Relaxed structures from a DFT study of cyclo[C(O)CCHCHCH] adsorbed on Cu(111)

They can include metastable forms and reference structures, such as a clean host or a free molecule. Learned potentials proposed many of the starting structures, and made any amorphous part.

A slab (C5Cu64H3O), relaxed in rev-vdW-DF2 with the first 32 atoms held:
73
Lattice="10.2041 0 0 -5.102 8.837 0 0 0 25" pbc="T T F"
Cu 1.276 0.736 6
Cu 3.826 0.736 6
Cu 6.378 0.736 6
Cu 8.929 0.736 6
Cu 0 2.946 6
Cu 2.551 2.946 6
Cu 5.102 2.946 6
Cu 7.653 2.946 6
Cu -1.276 5.155 6
Cu 1.275 5.155 6
Cu 3.826 5.155 6
Cu 6.378 5.155 6
Cu -2.551 7.364 6
Cu 0 7.364 6
Cu 2.551 7.364 6
Cu 5.102 7.364 6
Cu 0 0 8.083
Cu 2.551 0 8.083
Cu 5.102 0 8.083
Cu 7.653 0 8.083
Cu -1.276 2.209 8.083
Cu 1.275 2.209 8.083
Cu 3.826 2.209 8.083
Cu 6.378 2.209 8.083
Cu -2.551 4.418 8.083
Cu 0 4.418 8.083
Cu 2.551 4.418 8.083
Cu 5.102 4.418 8.083
Cu -3.827 6.628 8.083
Cu -1.276 6.628 8.083
Cu 1.276 6.628 8.083
Cu 3.826 6.628 8.083
Cu 5.048 1.507 10.137
Cu 7.646 1.508 10.118
Cu 1.254 3.698 10.136
Cu -2.573 5.915 10.137
Cu -0.029 5.91 10.139
Cu 5.072 5.91 10.143
Cu -3.854 8.126 10.146
Cu 1.261 8.082 10.104
Cu -0.028 1.482 10.152
Cu 2.551 1.471 10.194
Cu -1.318 3.69 10.171
Cu 3.814 3.693 10.182
Cu 6.351 3.689 10.18
Cu 2.523 5.928 10.18
Cu -1.288 8.13 10.182
Cu 3.771 8.105 10.193
Cu 6.375 0.719 11.973
Cu 1.237 0.758 12.218
Cu 8.918 0.751 12.218
Cu -0.022 2.963 12.202
Cu 2.506 2.978 12.218
Cu 1.247 5.147 12.195
Cu -1.312 5.182 12.176
Cu 3.795 5.197 12.217
Cu 6.35 5.233 12.181
Cu -0.007 7.317 12.206
Cu -2.603 7.39 12.191
Cu 5.082 7.385 12.218
Cu 5.039 3.034 12.289
Cu 7.653 3.02 12.285
Cu 3.76 0.766 12.432
Cu 2.541 7.359 12.434
C 5.127 0.329 13.787
O 6.369 2.483 13.824
C 6.311 1.155 14.002
C 0.428 7.826 14.205
C 7.42 0.319 14.426
H -0.263 7.063 14.576
C 1.833 7.825 14.564
H 8.371 0.692 14.809
H 2.327 7.042 15.14

A slab (C5Cu64H3O), relaxed in rev-vdW-DF2 with the first 32 atoms held:
73
Lattice="10.2041 0 0 -5.102 8.837 0 0 0 25" pbc="T T F"
Cu 1.276 0.736 6
Cu 3.826 0.736 6
Cu 6.378 0.736 6
Cu 8.929 0.736 6
Cu 0 2.946 6
Cu 2.551 2.946 6
Cu 5.102 2.946 6
Cu 7.653 2.946 6
Cu -1.276 5.155 6
Cu 1.275 5.155 6
Cu 3.826 5.155 6
Cu 6.378 5.155 6
Cu -2.551 7.364 6
Cu 0 7.364 6
Cu 2.551 7.364 6
Cu 5.102 7.364 6
Cu 0 0 8.083
Cu 2.551 0 8.083
Cu 5.102 0 8.083
Cu 7.653 0 8.083
Cu -1.276 2.209 8.083
Cu 1.275 2.209 8.083
Cu 3.826 2.209 8.083
Cu 6.378 2.209 8.083
Cu -2.551 4.418 8.083
Cu 0 4.418 8.083
Cu 2.551 4.418 8.083
Cu 5.102 4.418 8.083
Cu -3.827 6.628 8.083
Cu -1.276 6.628 8.083
Cu 1.276 6.628 8.083
Cu 3.826 6.628 8.083
Cu -0.024 1.497 10.135
Cu 7.628 1.504 10.136
Cu 1.241 3.703 10.139
Cu -2.571 5.913 10.139
Cu 2.52 5.902 10.146
Cu 5.074 5.906 10.142
Cu -3.847 8.126 10.144
Cu 1.249 8.092 10.124
Cu 3.796 8.114 10.148
Cu 2.543 1.478 10.171
Cu 5.06 1.496 10.155
Cu -1.326 3.695 10.176
Cu 3.816 3.687 10.176
Cu 6.352 3.688 10.181
Cu -0.032 5.928 10.166
Cu -1.285 8.122 10.186
Cu 6.394 0.695 12.062
Cu 8.924 0.748 12.18
Cu 1.216 0.766 12.204
Cu -0.041 2.968 12.206
Cu 2.485 2.993 12.206
Cu -1.315 5.185 12.195
Cu 1.24 5.168 12.208
Cu 3.789 5.192 12.211
Cu 6.349 5.225 12.182
Cu -2.613 7.385 12.185
Cu 2.566 7.351 12.221
Cu 5.078 7.388 12.216
Cu 3.708 0.793 12.328
Cu 5.03 3.035 12.27
Cu 7.635 2.991 12.307
Cu 0.005 7.34 12.314
C 4.941 0.333 13.748
O 6.257 2.441 13.844
C 6.107 1.144 14.126
C 0.068 7.879 14.374
H -0.734 7.197 14.668
C 7.004 0.343 14.929
C 1.331 7.925 15.083
H 7.928 0.709 15.374
H 1.726 7.117 15.697

A slab (C5Cu64H3O), relaxed in rev-vdW-DF2 with the first 32 atoms held:
73
Lattice="10.2041 0 0 -5.102 8.837 0 0 0 25" pbc="T T F"
Cu 1.276 0.736 6
Cu 3.826 0.736 6
Cu 6.378 0.736 6
Cu 8.929 0.736 6
Cu 0 2.946 6
Cu 2.551 2.946 6
Cu 5.102 2.946 6
Cu 7.653 2.946 6
Cu -1.276 5.155 6
Cu 1.275 5.155 6
Cu 3.826 5.155 6
Cu 6.378 5.155 6
Cu -2.551 7.364 6
Cu 0 7.364 6
Cu 2.551 7.364 6
Cu 5.102 7.364 6
Cu 0 0 8.083
Cu 2.551 0 8.083
Cu 5.102 0 8.083
Cu 7.653 0 8.083
Cu -1.276 2.209 8.083
Cu 1.275 2.209 8.083
Cu 3.826 2.209 8.083
Cu 6.378 2.209 8.083
Cu -2.551 4.418 8.083
Cu 0 4.418 8.083
Cu 2.551 4.418 8.083
Cu 5.102 4.418 8.083
Cu -3.827 6.628 8.083
Cu -1.276 6.628 8.083
Cu 1.276 6.628 8.083
Cu 3.826 6.628 8.083
Cu -0.02 1.491 10.133
Cu 2.526 1.492 10.142
Cu 5.072 1.483 10.144
Cu 7.622 1.482 10.141
Cu -1.302 3.692 10.14
Cu 3.794 3.697 10.145
Cu 6.343 3.693 10.144
Cu -2.584 5.911 10.136
Cu -0.029 5.909 10.147
Cu 5.064 5.908 10.139
Cu -3.849 8.124 10.134
Cu 1.244 3.727 10.178
Cu 2.504 5.919 10.191
Cu -1.277 8.1 10.174
Cu 1.247 8.098 10.192
Cu 3.784 8.111 10.157
Cu 1.251 0.763 12.203
Cu 3.793 0.753 12.204
Cu 6.332 0.777 12.189
Cu 8.915 0.797 12.181
Cu -0.044 2.949 12.198
Cu 2.514 2.969 12.207
Cu 5.059 2.961 12.215
Cu 7.602 2.957 12.205
Cu -1.369 5.142 12.151
Cu 3.8 5.155 12.187
Cu 6.329 5.166 12.2
Cu -2.602 7.386 12.198
Cu 5.114 7.385 12.178
Cu 1.182 5.164 12.316
Cu -0.066 7.351 12.326
Cu 2.609 7.435 12.269
C 0.473 6.209 13.929
O 2.587 7.416 14.29
H -1.337 5.164 14.694
C 1.576 6.826 14.757
C -0.401 5.692 14.889
C 0.094 5.949 16.232
C 1.281 6.629 16.166
H 1.912 6.973 16.981
H -0.419 5.638 17.141

A slab (C5Cu64H3O), relaxed in rev-vdW-DF2 with the first 32 atoms held:
73
Lattice="10.2041 0 0 -5.102 8.837 0 0 0 25" pbc="T T F"
Cu 1.276 0.736 6
Cu 3.826 0.736 6
Cu 6.378 0.736 6
Cu 8.929 0.736 6
Cu 0 2.946 6
Cu 2.551 2.946 6
Cu 5.102 2.946 6
Cu 7.653 2.946 6
Cu -1.276 5.155 6
Cu 1.275 5.155 6
Cu 3.826 5.155 6
Cu 6.378 5.155 6
Cu -2.551 7.364 6
Cu 0 7.364 6
Cu 2.551 7.364 6
Cu 5.102 7.364 6
Cu 0 0 8.083
Cu 2.551 0 8.083
Cu 5.102 0 8.083
Cu 7.653 0 8.083
Cu -1.276 2.209 8.083
Cu 1.275 2.209 8.083
Cu 3.826 2.209 8.083
Cu 6.378 2.209 8.083
Cu -2.551 4.418 8.083
Cu 0 4.418 8.083
Cu 2.551 4.418 8.083
Cu 5.102 4.418 8.083
Cu -3.827 6.628 8.083
Cu -1.276 6.628 8.083
Cu 1.276 6.628 8.083
Cu 3.826 6.628 8.083
Cu 2.507 1.484 10.143
Cu 5.067 1.494 10.134
Cu 1.237 3.691 10.146
Cu 3.797 3.699 10.133
Cu 6.357 3.702 10.138
Cu -2.58 5.908 10.144
Cu -0.032 5.901 10.147
Cu 2.525 5.902 10.135
Cu 5.08 5.913 10.136
Cu -1.31 8.114 10.145
Cu 1.243 8.114 10.145
Cu -0.045 1.482 10.198
Cu 7.633 1.481 10.162
Cu -1.276 3.678 10.182
Cu -3.86 8.15 10.184
Cu 3.795 8.125 10.165
Cu 6.288 0.75 12.182
Cu 3.796 0.752 12.191
Cu 2.569 2.997 12.154
Cu 5.076 2.972 12.194
Cu 7.605 2.983 12.191
Cu -1.311 5.172 12.209
Cu 1.24 5.185 12.191
Cu 3.801 5.182 12.196
Cu 6.346 5.177 12.211
Cu 2.482 7.341 12.188
Cu -2.589 7.386 12.208
Cu -0.052 7.375 12.212
Cu 5.072 7.36 12.19
Cu 8.8 0.704 12.256
Cu 1.259 0.782 12.32
Cu 0.008 2.975 12.331
C 0.724 1.92 13.931
O 8.817 0.705 14.275
H 2.54 2.947 14.708
C -0.372 1.281 14.751
C 1.608 2.409 14.897
C -0.063 1.437 16.161
C 1.126 2.113 16.235
H 9.517 1.071 16.973
H 1.648 2.395 17.149

A slab (C5Cu64H3O), relaxed in rev-vdW-DF2 with the first 32 atoms held:
73
Lattice="10.2041 0 0 -5.102 8.837 0 0 0 25" pbc="T T F"
Cu 1.276 0.736 6
Cu 3.826 0.736 6
Cu 6.378 0.736 6
Cu 8.929 0.736 6
Cu 0 2.946 6
Cu 2.551 2.946 6
Cu 5.102 2.946 6
Cu 7.653 2.946 6
Cu -1.276 5.155 6
Cu 1.275 5.155 6
Cu 3.826 5.155 6
Cu 6.378 5.155 6
Cu -2.551 7.364 6
Cu 0 7.364 6
Cu 2.551 7.364 6
Cu 5.102 7.364 6
Cu 0 0 8.083
Cu 2.551 0 8.083
Cu 5.102 0 8.083
Cu 7.653 0 8.083
Cu -1.276 2.209 8.083
Cu 1.275 2.209 8.083
Cu 3.826 2.209 8.083
Cu 6.378 2.209 8.083
Cu -2.551 4.418 8.083
Cu 0 4.418 8.083
Cu 2.551 4.418 8.083
Cu 5.102 4.418 8.083
Cu -3.827 6.628 8.083
Cu -1.276 6.628 8.083
Cu 1.276 6.628 8.083
Cu 3.826 6.628 8.083
Cu 5.07 1.49 10.136
Cu -1.308 3.692 10.135
Cu 1.273 3.706 10.133
Cu -2.588 5.906 10.132
Cu -0.021 5.906 10.147
Cu 2.533 5.905 10.145
Cu 5.074 5.902 10.135
Cu -1.312 8.112 10.142
Cu 1.252 8.115 10.145
Cu -0.025 1.472 10.158
Cu 2.511 1.498 10.174
Cu 7.641 1.494 10.179
Cu 3.781 3.686 10.17
Cu 6.364 3.685 10.171
Cu -3.857 8.129 10.167
Cu 3.8 8.133 10.181
Cu -0.006 3.049 12.081
Cu 3.811 0.731 12.175
Cu 6.305 0.736 12.181
Cu 5.063 2.958 12.198
Cu -1.316 5.206 12.178
Cu 1.246 5.234 12.212
Cu 3.795 5.18 12.209
Cu 6.339 5.167 12.208
Cu 5.064 7.341 12.205
Cu -2.58 7.354 12.203
Cu -0.042 7.388 12.214
Cu 2.506 7.369 12.207
Cu 1.261 0.656 12.301
Cu 8.854 0.685 12.272
Cu 2.531 3.015 12.32
Cu 7.6 2.975 12.296
C 1.105 1.934 13.739
O 8.825 2 13.855
C -0.19 2.523 14.145
C 2.099 2.741 14.413
H 3.1 2.39 14.673
C 0.054 3.66 14.999
C 1.424 3.78 15.164
H -0.724 4.262 15.463
H 1.926 4.504 15.806
